Relaxed structures from a DFT study of a free-standing 0.75 nm thick (110) film of CoSi2 (Fm-3m); 4 atomic layers, with 5 H atoms/nm² adsorbed in an ordered layer on the top face

They can include metastable forms, forms that only their symmetry keeps from distorting, and reference structures, such as a clean host or a free molecule. Many lattices were held, and may come from another functional.

A film (4 Co, 1 H and 8 Si atoms), relaxed in PBEsol:
13
Lattice="3.757 0 0 0 5.3132 0 0 0 20.6" pbc="T T F"
Si 0.007 1.346 7.537
Co 1.886 2.663 7.473
Si 0.009 3.98 7.53
Si 1.883 1.332 9.335
Si 1.884 3.986 9.339
Co 0.005 0.003 9.36
Si 3.754 1.321 11.242
Co 1.876 2.654 11.24
Si 3.754 3.989 11.239
Si 1.871 1.257 13.043
Si 1.871 4.047 13.045
Co 3.75 5.309 13.129
H 3.704 5.31 14.63

A film (4 Co, 1 H and 8 Si atoms), relaxed in PBEsol:
13
Lattice="3.757 0 0 0 5.3132 0 0 0 20.6" pbc="T T F"
Co 1.976 2.617 7.423
Si 0.098 1.299 7.485
Si 0.098 3.938 7.486
Si 1.974 1.3 9.295
Si 1.974 3.95 9.284
Co 0.096 5.276 9.315
Si 0.09 1.304 11.178
Co 1.968 2.635 11.194
Si 0.09 3.973 11.212
Si 1.965 1.249 12.993
Si 1.966 4.033 13.008
Co 0.087 0.02 13.083
H 0.099 0.29 14.563

A film (4 Co, 1 H and 8 Si atoms), relaxed in PBEsol:
13
Lattice="3.757 0 0 0 5.3132 0 0 0 20.6" pbc="T T F"
Co 1.949 2.804 7.374
Si 0.071 1.454 7.454
Si 0.071 4.146 7.461
Si 1.952 1.475 9.24
Co 0.075 0.144 9.327
Si 1.955 4.096 9.272
Si 0.094 4.094 11.143
Co 1.955 2.757 11.154
Si 0.077 1.394 11.251
Si 1.986 1.408 13.024
Si 1.956 4.027 13.025
Co 0.057 5.298 13.108
H 0.595 4.099 14.042

A film (4 Co, 1 H and 8 Si atoms), relaxed in PBEsol:
13
Lattice="3.757 0 0 0 5.3132 0 0 0 20.6" pbc="T T F"
Co 1.9 2.632 7.311
Si 0.022 1.288 7.394
Si 0.022 3.987 7.392
Si 1.904 1.348 9.212
Si 1.905 3.969 9.172
Co 0.025 5.299 9.266
Si 0.027 1.358 11.079
Co 1.925 2.698 11.09
Si 0.048 4.061 11.196
Co 0.075 0.163 13.049
Si 1.931 1.437 12.968
Si 1.904 4.051 12.964
H 3.296 1.365 13.98

A film (4 Co, 1 H and 8 Si atoms), relaxed in r2SCAN:
13
Lattice="3.757 0 0 0 5.3132 0 0 0 20.6" pbc="T T F"
Co 1.904 2.631 7.304
Si 0.025 1.294 7.407
Si 0.027 3.983 7.401
Si 1.909 1.349 9.211
Si 1.906 3.968 9.165
Co 0.028 5.298 9.265
Si 0.031 1.355 11.079
Co 1.931 2.698 11.085
Si 0.054 4.062 11.2
Si 1.932 1.447 12.966
Si 1.903 4.043 12.96
Co 0.079 0.169 13.054
H 3.255 1.359 13.978

A film (4 Co, 1 H and 8 Si atoms), relaxed in PBEsol:
13
Lattice="3.757 0 0 0 5.3132 0 0 0 20.6" pbc="T T F"
Co 1.827 2.581 7.442
Si 3.706 1.273 7.546
Si 3.706 3.888 7.546
Si 1.827 1.259 9.326
Si 1.827 3.902 9.326
Co 3.706 5.237 9.378
Co 1.827 2.581 11.182
Si 3.706 1.27 11.265
Si 3.706 3.891 11.265
Si 1.827 1.26 13.056
Si 1.827 3.901 13.056
Co 3.706 5.237 13.098
H 1.827 2.581 14.17

A film (4 Co, 1 H and 8 Si atoms), relaxed in r2SCAN:
13
Lattice="3.757 0 0 0 5.3132 0 0 0 20.6" pbc="T T F"
Co 1.827 2.581 7.438
Si 3.706 1.278 7.553
Si 3.706 3.883 7.553
Si 1.827 1.261 9.325
Si 1.827 3.901 9.325
Co 3.706 5.237 9.369
Co 1.827 2.581 11.183
Si 3.706 1.263 11.268
Si 3.706 3.898 11.268
Si 1.827 1.268 13.055
Si 1.827 3.893 13.055
Co 3.706 5.237 13.107
H 1.827 2.581 14.157
